Relaxed structures: Pa-3 RuS2(100) on I-4 Cu2ZnSnS4(100)

2 cells of RuS2(100) on 1 of Cu2ZnSnS4(100), with [010] along [010]; the film is strained by −4.0% and −4.2% in the plane and +1.5% along its normal. The learned potential PET-MAD placed the film on the substrate, for up to three pairs of terminations. DFT then relaxed up to 6 Å on each side of the interface, with the rest of the substrate held and the rest of the film rigid, and the same atoms of each slab alone.

The interface (18 Cu, 32 Ru, 100 S, 9 Sn and 9 Zn atoms), relaxed in r2SCAN+rVV10:
168
Lattice="5.3958 0 0 0 10.7689 0 0 0 60.48" pbc="T T F"
S 1.843 4.797 6.945
S 3.369 6.274 7.049
Sn 2.123 8.341 8.159
Zn 5.387 5.524 8.335
Cu 2.264 3.329 8.534
Cu 0.347 10.395 8.924
S 1.499 1.409 9.467
S 4.068 4.079 9.62
S 4.008 9.297 9.632
S 1.252 6.74 9.843
Cu 2.706 5.37 10.938
Zn 2.773 10.751 10.931
Sn 0.036 2.68 11.022
Cu 5.345 8.118 11.085
S 4.066 6.667 12.29
S 1.294 9.521 12.3
S 4.011 1.289 12.416
S 1.458 4.083 12.398
Cu 0 0 13.695
Cu 2.698 2.692 13.695
Zn 0 5.385 13.695
Sn 2.698 8.077 13.695
S 1.393 1.3 14.965
S 3.968 4.085 15
S 1.305 6.684 15.123
S 4.125 9.469 15.088
Zn 2.698 0 16.393
Sn 0 2.692 16.393
Cu 2.698 5.385 16.393
Cu 0 8.077 16.393
S 4.091 6.684 17.663
S 1.27 9.469 17.698
S 4.003 1.3 17.82
S 1.428 4.085 17.786
Cu 0 0 19.091
Cu 2.698 2.692 19.091
Zn 0 5.385 19.091
Sn 2.698 8.077 19.091
S 1.393 1.3 20.361
S 3.968 4.085 20.396
S 1.305 6.684 20.518
S 4.125 9.469 20.484
Zn 2.698 0 21.789
Sn 0 2.692 21.789
Cu 2.698 5.385 21.789
Cu 0 8.077 21.789
S 4.091 6.684 23.059
S 1.27 9.469 23.094
S 4.003 1.3 23.216
S 1.428 4.085 23.182
Cu 0 0 24.487
Cu 2.698 2.692 24.487
Zn 0 5.385 24.487
Sn 2.698 8.077 24.487
S 1.446 1.219 25.731
S 3.911 4.116 25.766
S 1.304 6.737 25.932
S 4.115 9.468 25.905
Sn 5.304 2.567 27.013
Cu 2.772 5.515 27.223
Cu 0.153 8.228 27.262
Zn 2.555 10.59 27.256
S 1.295 4.041 28.293
S 4.168 6.869 28.456
S 4.044 1.115 28.562
S 1.303 9.473 28.861
Cu 2.855 2.816 29.217
Zn 0.01 5.395 29.726
Cu 5.29 10.746 30.193
Sn 3.171 8.339 30.32
S 3.69 4.086 30.724
S 2.116 6.016 30.824
S 4.795 1.112 32.181
S 0.919 3.766 32.312
S 0.961 9.182 32.274
S 4.841 6.5 32.35
Ru 4.181 3.263 32.893
Ru 4.234 8.585 32.94
Ru 1.518 0.504 33.012
Ru 1.536 5.873 33.02
S 3.626 10.69 33.547
S 2.082 2.625 33.597
S 3.652 5.321 33.649
S 2.135 7.991 33.61
S 4.815 2.625 35.093
S 4.825 8.017 35.111
S 0.94 10.702 35.092
S 0.932 5.321 35.169
Ru 4.236 0.537 35.755
Ru 1.528 3.22 35.799
Ru 4.223 5.916 35.808
Ru 1.534 8.614 35.779
S 2.132 1.125 36.445
S 3.631 3.815 36.445
S 3.638 9.209 36.438
S 2.119 6.519 36.468
S 4.822 1.131 37.977
S 0.94 3.825 37.976
S 4.822 6.515 37.977
S 0.94 9.209 37.976
Ru 1.53 0.535 38.636
Ru 4.231 3.227 38.637
Ru 1.53 5.92 38.636
Ru 4.231 8.611 38.637
S 2.123 2.633 39.299
S 3.64 5.324 39.299
S 2.123 8.017 39.299
S 3.64 10.708 39.299
S 4.823 2.633 40.828
S 0.942 5.325 40.827
S 4.823 8.018 40.828
S 0.942 10.709 40.827
Ru 4.23 0.538 41.49
Ru 1.536 3.23 41.489
Ru 4.23 5.922 41.49
Ru 1.536 8.614 41.489
S 2.125 1.133 42.15
S 2.125 6.517 42.15
S 3.639 3.825 42.151
S 3.639 9.209 42.151
S 4.822 1.131 43.679
S 0.94 3.825 43.678
S 4.822 6.515 43.679
S 0.94 9.209 43.678
Ru 1.53 0.535 44.339
Ru 4.231 3.227 44.34
Ru 1.53 5.92 44.339
Ru 4.231 8.611 44.34
S 2.123 2.633 45.001
S 3.64 5.324 45.002
S 2.123 8.017 45.001
S 3.64 10.708 45.002
S 4.823 2.633 46.53
S 0.942 5.325 46.529
S 4.823 8.018 46.53
S 0.942 10.709 46.529
Ru 4.23 0.538 47.193
Ru 1.536 3.23 47.192
Ru 4.23 5.922 47.193
Ru 1.536 8.614 47.192
S 2.125 1.133 47.852
S 3.639 3.825 47.854
S 2.125 6.517 47.852
S 3.639 9.209 47.854
S 4.828 1.127 49.379
S 0.935 3.819 49.377
S 4.828 6.511 49.379
S 0.935 9.204 49.377
Ru 1.544 0.534 50.048
Ru 1.544 5.918 50.048
Ru 4.219 3.226 50.051
Ru 4.219 8.61 50.051
S 2.124 2.614 50.724
S 3.639 5.306 50.724
S 2.124 7.998 50.724
S 3.639 10.691 50.724
S 4.825 2.571 52.238
S 0.944 5.264 52.235
S 4.825 7.955 52.238
S 0.944 10.649 52.235
Ru 4.212 0.454 52.779
Ru 1.559 3.147 52.78
Ru 4.212 5.838 52.779
Ru 1.559 8.531 52.78
S 2.102 1.059 53.547
S 2.102 6.443 53.547
S 3.666 3.75 53.552
S 3.666 9.135 53.552

The strained slab of Pa-3 RuS2(100) alone (32 Ru and 64 S atoms), relaxed in r2SCAN+rVV10:
96
Lattice="5.3958 0 0 0 10.7689 0 0 0 34.56" pbc="T T F"
S 4.794 0.998 6.626
S 0.996 3.69 6.626
S 4.794 6.382 6.626
S 0.996 9.074 6.626
Ru 1.54 0.386 7.404
Ru 4.25 3.078 7.404
Ru 1.54 5.77 7.404
Ru 4.25 8.463 7.404
S 2.129 2.508 7.967
S 3.66 5.2 7.968
S 2.129 7.892 7.967
S 3.66 10.585 7.968
S 4.84 2.55 9.469
S 0.95 5.242 9.469
S 4.84 7.934 9.469
S 0.95 10.626 9.469
Ru 4.248 0.466 10.148
Ru 1.542 3.158 10.147
Ru 4.248 5.85 10.148
Ru 1.542 8.543 10.147
S 2.144 1.061 10.82
S 3.646 3.753 10.821
S 2.144 6.445 10.82
S 3.646 9.137 10.821
S 4.836 1.068 12.342
S 0.954 3.763 12.341
S 4.836 6.453 12.342
S 0.954 9.147 12.341
Ru 1.544 0.473 13.002
Ru 4.245 3.164 13.002
Ru 1.544 5.857 13.002
Ru 4.245 8.549 13.002
S 2.136 2.57 13.664
S 3.653 5.261 13.665
S 2.136 7.955 13.664
S 3.653 10.646 13.665
S 4.837 2.571 15.193
S 0.955 5.263 15.192
S 4.837 7.955 15.193
S 0.955 10.647 15.192
Ru 4.244 0.475 15.855
Ru 1.549 3.167 15.854
Ru 4.244 5.86 15.855
Ru 1.549 8.552 15.854
S 2.139 1.07 16.515
S 3.653 3.762 16.516
S 2.139 6.455 16.515
S 3.653 9.147 16.516
S 4.836 1.068 18.045
S 0.954 3.763 18.044
S 4.836 6.453 18.045
S 0.954 9.147 18.044
Ru 1.544 0.473 18.704
Ru 4.245 3.164 18.705
Ru 1.544 5.857 18.704
Ru 4.245 8.549 18.705
S 2.136 2.57 19.366
S 3.653 5.261 19.367
S 2.136 7.955 19.366
S 3.653 10.646 19.367
S 4.837 2.571 20.895
S 0.955 5.263 20.895
S 4.837 7.955 20.895
S 0.955 10.647 20.895
Ru 4.244 0.475 21.558
Ru 1.549 3.167 21.557
Ru 4.244 5.86 21.558
Ru 1.549 8.552 21.557
S 2.139 1.07 22.217
S 3.653 3.762 22.219
S 2.139 6.455 22.217
S 3.653 9.147 22.219
S 4.842 1.064 23.745
S 0.949 3.757 23.742
S 4.842 6.449 23.745
S 0.949 9.141 23.742
Ru 1.558 0.472 24.413
Ru 4.233 3.163 24.416
Ru 1.558 5.856 24.413
Ru 4.233 8.548 24.416
S 2.138 2.551 25.089
S 3.653 5.244 25.089
S 2.138 7.936 25.089
S 3.653 10.629 25.089
S 4.839 2.509 26.604
S 0.957 5.202 26.6
S 4.839 7.893 26.604
S 0.957 10.586 26.6
Ru 4.225 0.391 27.145
Ru 1.573 3.084 27.145
Ru 4.225 5.776 27.145
Ru 1.573 8.469 27.145
S 2.116 0.997 27.913
S 3.68 3.688 27.917
S 2.116 6.381 27.913
S 3.68 9.072 27.917

The interface (18 Cu, 32 Ru, 100 S, 9 Sn and 9 Zn atoms), relaxed in r2SCAN+rVV10:
168
Lattice="5.3958 0 0 0 10.7689 0 0 0 60.48" pbc="T T F"
S 3.938 6.584 6.731
S 1.429 9.623 6.667
Sn 2.661 8.156 7.98
Zn 5.148 5.97 8.431
Cu 0.255 10.191 8.373
Cu 2.686 2.675 9.198
S 1.24 1.166 9.524
S 4.138 4.163 9.577
S 1.423 6.748 9.674
S 4.058 9.38 9.655
Cu 0.019 8.05 10.935
Zn 2.709 10.719 10.949
Sn 0.029 2.676 11.04
Cu 2.729 5.372 10.952
S 4.102 6.687 12.251
S 1.262 9.462 12.289
S 3.975 1.28 12.414
S 1.463 4.11 12.385
Cu 0 0 13.678
Cu 2.698 2.692 13.678
Zn 0 5.385 13.678
Sn 2.698 8.077 13.678
S 1.393 1.3 14.948
S 3.968 4.085 14.983
S 1.305 6.684 15.105
S 4.125 9.469 15.07
Zn 2.698 0 16.375
Sn 0 2.692 16.375
Cu 2.698 5.385 16.375
Cu 0 8.077 16.375
S 4.091 6.684 17.646
S 1.27 9.469 17.681
S 4.003 1.3 17.803
S 1.428 4.085 17.768
Cu 0 0 19.073
Cu 2.698 2.692 19.073
Zn 0 5.385 19.073
Sn 2.698 8.077 19.073
S 1.393 1.3 20.344
S 3.968 4.085 20.378
S 1.305 6.684 20.501
S 4.125 9.469 20.466
Zn 2.698 0 21.771
Sn 0 2.692 21.771
Cu 2.698 5.385 21.771
Cu 0 8.077 21.771
S 4.091 6.684 23.042
S 1.27 9.469 23.076
S 4.003 1.3 23.199
S 1.428 4.085 23.164
Cu 0 0 24.469
Cu 2.698 2.692 24.469
Zn 0 5.385 24.469
Sn 2.698 8.077 24.469
S 1.359 1.341 25.719
S 3.938 4.118 25.765
S 4.143 9.475 25.832
S 1.259 6.688 25.885
Zn 2.692 0.02 27.085
Sn 0.036 2.803 27.155
Cu 2.539 5.289 27.163
Cu 5.309 8.039 27.204
S 1.403 9.373 28.324
S 3.888 6.685 28.363
S 3.949 1.41 28.499
S 1.441 3.991 28.713
Cu 5.311 10.577 29.304
Zn 0.197 5.685 29.479
Sn 2.705 8.122 30.054
Cu 3.519 1.377 30.682
S 0.551 7.261 31.044
S 4.021 9.985 31.031
S 1.542 4.67 32.648
S 3.101 2.084 32.678
S 1.541 10.101 32.69
S 3.097 7.402 32.756
Ru 1.011 6.78 33.332
Ru 0.987 1.403 33.426
Ru 3.687 4.112 33.437
Ru 3.677 9.489 33.368
S 4.284 0.815 33.989
S 0.408 3.528 34.012
S 4.298 6.211 34.005
S 0.403 8.91 33.966
S 1.581 0.849 35.501
S 3.092 3.553 35.506
S 1.589 6.242 35.51
S 3.091 8.933 35.524
Ru 3.679 1.461 36.157
Ru 0.997 4.151 36.187
Ru 3.697 6.842 36.193
Ru 0.986 9.531 36.181
S 0.39 2.053 36.844
S 0.401 7.438 36.844
S 4.277 10.127 36.84
S 4.291 4.748 36.854
S 3.096 2.059 38.369
S 1.582 4.749 38.37
S 3.096 7.443 38.369
S 1.582 10.134 38.37
Ru 0.991 1.461 39.031
Ru 3.686 4.154 39.03
Ru 0.991 6.845 39.031
Ru 3.686 9.538 39.03
S 4.278 0.867 39.692
S 0.4 3.558 39.693
S 4.278 6.251 39.692
S 0.4 8.942 39.693
S 1.583 0.867 41.221
S 3.097 3.559 41.22
S 1.583 6.252 41.221
S 3.097 8.943 41.22
Ru 3.691 1.464 41.883
Ru 0.99 4.156 41.883
Ru 3.691 6.848 41.883
Ru 0.99 9.541 41.883
S 0.399 2.059 42.545
S 4.281 4.751 42.543
S 0.399 7.443 42.545
S 4.281 10.136 42.543
S 3.096 2.059 44.072
S 1.582 4.749 44.073
S 3.096 7.443 44.072
S 1.582 10.134 44.073
Ru 0.991 1.461 44.733
Ru 3.686 4.154 44.733
Ru 0.991 6.845 44.733
Ru 3.686 9.538 44.733
S 4.278 0.867 45.395
S 0.4 3.558 45.395
S 4.278 6.251 45.395
S 0.4 8.942 45.395
S 1.583 0.867 46.924
S 3.097 3.559 46.923
S 1.583 6.252 46.924
S 3.097 8.943 46.923
Ru 3.691 1.464 47.585
Ru 0.99 4.156 47.586
Ru 3.691 6.848 47.585
Ru 0.99 9.541 47.586
S 0.399 2.059 48.247
S 4.281 4.751 48.246
S 0.399 7.443 48.247
S 4.281 10.136 48.246
S 3.091 2.053 49.77
S 1.588 4.745 49.773
S 3.091 7.438 49.77
S 1.588 10.129 49.773
Ru 0.979 1.46 50.445
Ru 3.7 4.152 50.441
Ru 0.979 6.844 50.445
Ru 3.7 9.537 50.441
S 4.279 0.848 51.117
S 0.399 3.54 51.117
S 4.279 6.232 51.117
S 0.399 8.925 51.117
S 1.585 0.805 52.632
S 3.099 3.498 52.629
S 1.585 6.189 52.632
S 3.099 8.883 52.629
Ru 3.715 1.381 53.173
Ru 0.972 4.072 53.173
Ru 3.715 6.765 53.173
Ru 0.972 9.457 53.173
S 0.426 1.984 53.945
S 4.258 4.677 53.941
S 0.426 7.369 53.945
S 4.258 10.062 53.941
